Relaxed crystal structures

PbPSe3 (P21/c), relaxed in r2SCAN:
{"group": "P2_1/c", "cell": {"a": 7.039, "b": 7.758, "c": 11.92, "beta": 124.53}, "sites": [["Pb", "4e", 0.2135, 0.118, 0.2492], ["P", "4e", 0.1233, 0.6069, 0.0632], ["Se", "4e", 0.1032, 0.1943, 0.9423], ["Se", "4e", 0.2732, 0.6994, 0.9554], ["Se", "4e", 0.3745, 0.0026, 0.7642]]}

NaPb3Se4 (Pm-3m), relaxed in r2SCAN:
{"group": "Pm-3m", "cell": {"a": 6.042}, "sites": [["Na", "1a", 0, 0, 0], ["Pb", "3c", 0, 0.5, 0.5], ["Se", "1b", 0.5, 0.5, 0.5], ["Se", "3d", 0.5, 0, 0]]}

KPb3Se4 (Pm-3m), relaxed in r2SCAN:
{"group": "Pm-3m", "cell": {"a": 6.148}, "sites": [["K", "1a", 0, 0, 0], ["Pb", "3c", 0, 0.5, 0.5], ["Se", "1b", 0.5, 0.5, 0.5], ["Se", "3d", 0.5, 0, 0]]}

TlPb3Se4 (Pm-3m), relaxed in r2SCAN:
{"group": "Pm-3m", "cell": {"a": 6.146}, "sites": [["Tl", "1a", 0, 0, 0], ["Pb", "3c", 0, 0.5, 0.5], ["Se", "1b", 0.5, 0.5, 0.5], ["Se", "3d", 0.5, 0, 0]]}

TlPbP2Se6 (Pc), relaxed in r2SCAN:
{"group": "Pc", "cell": {"a": 6.99, "b": 7.599, "c": 12.214, "beta": 124.39}, "sites": [["Pb", "2a", 0.2135, 0.8608, 0.2492], ["Tl", "2a", 0.7765, 0.6426, 0.7233], ["P", "2a", 0.1073, 0.3599, 0.0428], ["P", "2a", 0.8625, 0.1381, 0.9181], ["Se", "2a", 0.0958, 0.9371, 0.9261], ["Se", "2a", 0.8836, 0.5586, 0.0442], ["Se", "2a", 0.2591, 0.4569, 0.9383], ["Se", "2a", 0.7049, 0.04, 0.0189], ["Se", "2a", 0.3609, 0.752, 0.7387], ["Se", "2a", 0.6128, 0.7519, 0.2219]]}

NaPbP2Se6 (Pc), relaxed in r2SCAN:
{"group": "Pc", "cell": {"a": 6.895, "b": 7.442, "c": 12.067, "beta": 123.17}, "sites": [["Pb", "2a", 0.2135, 0.8598, 0.2492], ["Na", "2a", 0.7893, 0.6385, 0.7257], ["P", "2a", 0.1348, 0.3594, 0.05], ["P", "2a", 0.8846, 0.1333, 0.9295], ["Se", "2a", 0.1068, 0.9294, 0.924], ["Se", "2a", 0.9075, 0.5668, 0.0482], ["Se", "2a", 0.2811, 0.4553, 0.9389], ["Se", "2a", 0.7371, 0.0368, 0.0394], ["Se", "2a", 0.3841, 0.7537, 0.745], ["Se", "2a", 0.6292, 0.7501, 0.237]]}

NaPbP2Se6 (P21), no spin, relaxed in r2SCAN:
{"group": "P2_1", "cell": {"a": 6.935, "b": 7.57, "c": 12.023, "beta": 123.65}, "sites": [["Pb", "2a", 0.2269, 0.111, 0.0275], ["Na", "2a", 0.7863, 0.8858, 0.4966], ["P", "2a", 0.1351, 0.6052, 0.8116], ["P", "2a", 0.8889, 0.3823, 0.6876], ["Se", "2a", 0.1062, 0.181, 0.6832], ["Se", "2a", 0.9062, 0.8098, 0.8067], ["Se", "2a", 0.2972, 0.6953, 0.7096], ["Se", "2a", 0.746, 0.2876, 0.8012], ["Se", "2a", 0.3672, -0.001, 0.5027], ["Se", "2a", 0.62, 0.9994, 0.9863]]}

NaPbP2Se6 (R3), relaxed in r2SCAN:
{"group": "R3", "cell": {"a": 6.804, "c": 20.675}, "sites": [["Pb", "3a", 0, 0, 0.1667], ["Na", "3a", 0, 0, 0.8081], ["P", "3a", 0, 0, 0.4334], ["P", "3a", 0, 0, 0.5438], ["Se", "9b", 0.2973, 0.9547, 0.0688], ["Se", "9b", 0.704, 0.048, 0.9098]]}

NaPb2Se3 (Immm), relaxed in r2SCAN:
{"group": "Immm", "cell": {"a": 4.225, "b": 12.996, "c": 5.961}, "sites": [["Na", "2a", 0, 0, 0], ["Pb", "4g", 0, 0.3346, 0], ["Se", "2c", 0.5, 0.5, 0], ["Se", "4h", 0, 0.3297, 0.5]]}

Na2Pb3Se5 (C2/m), relaxed in r2SCAN:
{"group": "I2/m", "cell": {"a": 9.389, "b": 5.934, "c": 9.618, "beta": 89.59}, "sites": [["Pb", "2a", 0, 0, 0], ["Na", "4i", 0.2034, 0, 0.398], ["Pb", "4i", 0.4015, 0, 0.8057], ["Se", "2b", 0, 0.5, 0], ["Se", "4i", 0.2005, 0.5, 0.4074], ["Se", "4i", 0.3992, 0.5, 0.7961]]}
